Relaxed structures: Fm-3m RbCl(100) on P3121 GeO2(01-11)

5 cells of RbCl(100) on 3 of GeO2(01-11), with [01-3] along [10-1-1]; the film is strained by +0.9% and −3.4% in the plane and +0.5% along its normal. The learned potential PET-MAD placed the film on the substrate, for up to three pairs of terminations. DFT then relaxed up to 6 Å on each side of the interface, with the rest of the substrate held and the rest of the film rigid, and the same atoms of each slab alone.

The interface (30 Cl, 54 Ge, 108 O and 30 Rb atoms), relaxed in r2SCAN+rVV10:
222
Lattice="7.3912 7.081 0 -7.3912 7.081 0 0 0 53.76" pbc="T T F"
O -3.005 3.822 6.717
O 1.922 3.822 6.717
O -0.541 10.903 6.717
Ge -3.58 3.501 8.233
Ge 1.347 3.501 8.233
Ge -1.117 10.582 8.233
O -0.381 3.68 8.587
O -2.845 10.761 8.587
O 2.083 10.761 8.587
O 1.713 1.775 8.776
O -0.75 8.856 8.776
O 4.177 8.856 8.776
O -2.898 4.395 9.65
O 2.029 4.395 9.65
O -0.435 11.476 9.65
Ge -1.189 4.542 9.83
Ge 3.739 4.542 9.83
Ge 1.275 11.623 9.83
O -5.645 6.26 9.961
O -0.717 6.26 9.961
O 4.21 6.26 9.961
Ge -6.307 7.843 9.951
Ge -1.38 7.843 9.951
Ge 3.548 7.843 9.951
O -0.584 1.021 10.367
O -3.048 8.102 10.367
O 1.88 8.102 10.367
O -0.722 3.881 11.413
O -3.186 10.962 11.413
O 1.741 10.962 11.413
O -5.463 8.191 11.82
O -0.536 8.191 11.82
O 4.392 8.191 11.82
Ge -3.758 7.559 11.853
Ge 1.17 7.559 11.853
Ge 6.097 7.559 11.853
O -3.541 5.869 11.993
O 1.386 5.869 11.993
O -1.078 12.95 11.993
Ge -4.683 4.695 12.592
Ge 0.244 4.695 12.592
Ge -2.219 11.776 12.592
O -0.559 1.251 13.228
O -3.022 8.332 13.228
O 1.905 8.332 13.228
Ge 1.1 1.782 13.335
O -3.632 3.524 13.344
O 1.296 3.524 13.344
Ge -1.364 8.863 13.335
Ge 3.564 8.863 13.335
O -1.168 10.605 13.344
O -5.665 5.61 13.707
O -0.737 5.61 13.707
O 4.19 5.61 13.707
O -5.665 8.317 14.869
O -0.737 8.317 14.869
O 4.19 8.317 14.869
O -1.168 3.322 15.232
Ge -1.364 5.064 15.241
Ge 3.564 5.064 15.241
O -3.632 10.403 15.232
O 1.296 10.403 15.232
Ge 1.1 12.145 15.241
O -3.022 5.595 15.348
O 1.905 5.595 15.348
O -0.559 12.675 15.348
Ge -2.2 2.137 15.991
Ge -4.664 9.218 15.991
Ge 0.264 9.218 15.991
O -5.486 5.761 16.633
O -0.559 5.761 16.633
O 4.369 5.761 16.633
Ge -3.827 6.292 16.741
Ge 1.1 6.292 16.741
Ge 6.027 6.292 16.741
O -3.632 8.033 16.75
O 1.296 8.033 16.75
O 6.223 8.033 16.75
O 1.726 3.039 17.113
O -0.737 10.12 17.113
O 4.19 10.12 17.113
O -3.201 5.745 18.275
O 1.727 5.745 18.275
O -0.737 12.826 18.275
Ge 1.1 2.492 18.647
O -6.095 7.831 18.638
O -1.168 7.831 18.638
O 3.76 7.831 18.638
Ge -1.364 9.573 18.647
Ge 3.564 9.573 18.647
O -0.559 3.023 18.754
O -3.022 10.104 18.754
O 1.905 10.104 18.754
Ge -2.2 6.647 19.396
Ge 2.727 6.646 19.396
Ge 0.264 13.728 19.396
O -3.022 3.189 20.039
O 1.905 3.189 20.039
O -0.559 10.27 20.039
Ge -1.364 3.72 20.146
Ge 3.564 3.72 20.146
Ge 1.1 10.801 20.146
O -1.168 5.462 20.155
O 3.76 5.462 20.155
O 1.296 12.543 20.155
O -3.201 7.548 20.518
O 1.727 7.548 20.518
O 6.654 7.548 20.518
O -0.737 3.173 21.68
O -3.201 10.254 21.68
O 1.727 10.254 21.68
O -3.632 5.26 22.043
O 1.296 5.26 22.043
O -1.168 12.341 22.043
Ge -3.827 7.001 22.052
Ge 1.1 7.001 22.052
Ge 6.027 7.001 22.052
O -5.486 7.532 22.159
O -0.559 7.532 22.159
O 4.369 7.532 22.159
Ge 0.252 4.09 22.801
Ge 2.733 11.144 22.809
Ge -2.225 11.186 22.812
O 1.903 7.719 23.429
O -0.562 0.607 23.471
Ge 1.084 1.176 23.525
O 1.31 2.896 23.51
O -1.126 10.005 23.469
O 3.797 9.956 23.481
O -3.01 7.679 23.565
Ge 3.568 8.232 23.565
Ge -1.261 8.287 23.559
O -0.779 4.966 23.869
O 1.731 12.063 23.896
O 4.218 4.968 23.98
O -5.562 7.66 24.985
O 4.22 7.737 25.106
O -0.776 7.798 25.121
O -3.555 9.7 25.275
O -1.079 2.666 25.426
Ge -1.374 4.416 25.435
O -3.06 4.835 25.428
Ge -3.911 8.031 25.38
Ge 3.52 4.358 25.489
O 1.94 5.025 25.539
O 1.386 9.783 25.488
Ge 1.247 11.539 25.494
O -0.443 11.969 25.674
Ge 5.652 8.24 25.979
Ge 0.249 8.686 26.281
O -0.573 5.278 26.685
O -5.378 5.221 26.839
O -3.354 7.195 26.751
O 4.464 4.705 26.919
O 1.2 7.465 27.005
Ge -3.616 5.393 27.064
Ge 1.124 5.669 27.056
O 6.304 7.294 27.137
Ge -1.243 11.402 27.122
O -0.871 9.665 27.234
O -2.934 4.533 28.299
O 1.71 5.029 28.459
Cl -0.728 12.045 29.093
Rb -0.768 4.896 30.199
Rb 0.652 0.874 30.297
Rb 3.25 6.338 30.316
Rb 2.541 10.615 30.273
Rb -2.36 9.116 30.413
Cl 0.563 8.054 30.474
Cl -3.986 6.517 30.605
Cl 5.139 8.948 30.588
Cl 2.292 3.389 30.906
Cl 0.575 0.718 33.734
Cl -0.875 5.022 33.716
Cl 3.594 6.398 33.741
Rb 0.643 7.833 33.727
Cl 2.068 10.713 33.676
Rb -3.814 6.467 33.783
Cl -2.281 9.287 33.755
Rb 5.04 9.267 33.772
Rb 2.068 3.566 33.92
Rb -0.87 12.096 33.872
Rb 0.616 0.767 37.065
Cl 2.094 3.599 37.065
Rb -0.862 5.016 37.065
Cl -3.819 6.432 37.065
Rb 3.573 6.432 37.065
Cl 0.616 7.848 37.065
Rb -2.34 9.264 37.065
Cl 5.051 9.264 37.065
Rb 2.094 10.68 37.065
Cl -0.862 12.097 37.065
Cl 0.616 0.767 40.358
Rb 2.094 3.599 40.358
Cl -0.862 5.016 40.358
Rb -3.819 6.432 40.358
Cl 3.573 6.432 40.358
Rb 0.616 7.848 40.358
Cl -2.34 9.264 40.358
Rb 5.051 9.264 40.358
Cl 2.094 10.68 40.358
Rb -0.862 12.097 40.358
Rb 0.608 0.776 43.651
Cl 2.089 3.609 43.663
Rb -0.871 5.025 43.651
Cl -3.823 6.441 43.663
Rb 3.564 6.441 43.651
Cl 0.611 7.858 43.663
Rb -2.349 9.274 43.651
Cl 5.046 9.274 43.663
Rb 2.086 10.69 43.651
Cl -0.867 12.106 43.663
Cl 0.619 0.775 46.919
Rb 2.096 3.606 46.917
Cl -0.859 5.024 46.919
Rb -3.817 6.439 46.917
Cl 3.576 6.44 46.919
Rb 0.618 7.855 46.917
Cl -2.337 9.272 46.919
Rb 5.053 9.271 46.917
Cl 2.097 10.689 46.919
Rb -0.86 12.103 46.917

The strained slab of Fm-3m RbCl(100) alone (30 Cl and 30 Rb atoms), relaxed in r2SCAN+rVV10:
60
Lattice="7.3912 7.081 0 -7.3912 7.081 0 0 0 30.24" pbc="T T F"
Rb 0.607 0.792 6.933
Cl 2.085 3.62 6.91
Rb -0.873 5.029 6.92
Cl -3.829 6.452 6.915
Rb 3.562 6.451 6.929
Cl 0.597 7.871 6.917
Rb -2.339 9.279 6.908
Cl 5.031 9.284 6.925
Rb 2.086 10.7 6.918
Cl -0.872 12.12 6.917
Cl 0.609 0.787 10.174
Rb 2.094 3.618 10.174
Cl -0.866 5.036 10.178
Rb -3.82 6.448 10.181
Cl 3.571 6.452 10.181
Rb 0.614 7.868 10.181
Cl -2.345 9.281 10.174
Rb 5.048 9.284 10.195
Cl 2.092 10.698 10.176
Rb -0.861 12.107 10.183
Rb 0.609 0.788 13.479
Cl 2.087 3.62 13.479
Rb -0.869 5.036 13.479
Cl -3.826 6.453 13.479
Rb 3.565 6.453 13.479
Cl 0.609 7.869 13.479
Rb -2.348 9.285 13.479
Cl 5.043 9.285 13.479
Rb 2.087 10.701 13.479
Cl -0.87 12.117 13.479
Cl 0.609 0.788 16.772
Rb 2.087 3.62 16.772
Cl -0.869 5.036 16.772
Rb -3.826 6.453 16.772
Cl 3.565 6.453 16.772
Rb 0.609 7.869 16.772
Cl -2.348 9.285 16.772
Rb 5.043 9.285 16.772
Cl 2.087 10.701 16.772
Rb -0.87 12.117 16.772
Rb 0.6 0.797 20.064
Cl 2.082 3.63 20.076
Rb -0.878 5.046 20.064
Cl -3.831 6.462 20.076
Rb 3.557 6.462 20.064
Cl 0.604 7.878 20.076
Rb -2.356 9.295 20.064
Cl 5.039 9.295 20.076
Rb 2.078 10.711 20.064
Cl -0.874 12.127 20.076
Cl 0.612 0.796 23.332
Rb 2.089 3.627 23.331
Cl -0.866 5.045 23.332
Rb -3.824 6.459 23.331
Cl 3.568 6.461 23.332
Rb 0.611 7.876 23.331
Cl -2.345 9.293 23.332
Rb 5.045 9.292 23.331
Cl 2.09 10.709 23.332
Rb -0.867 12.124 23.331
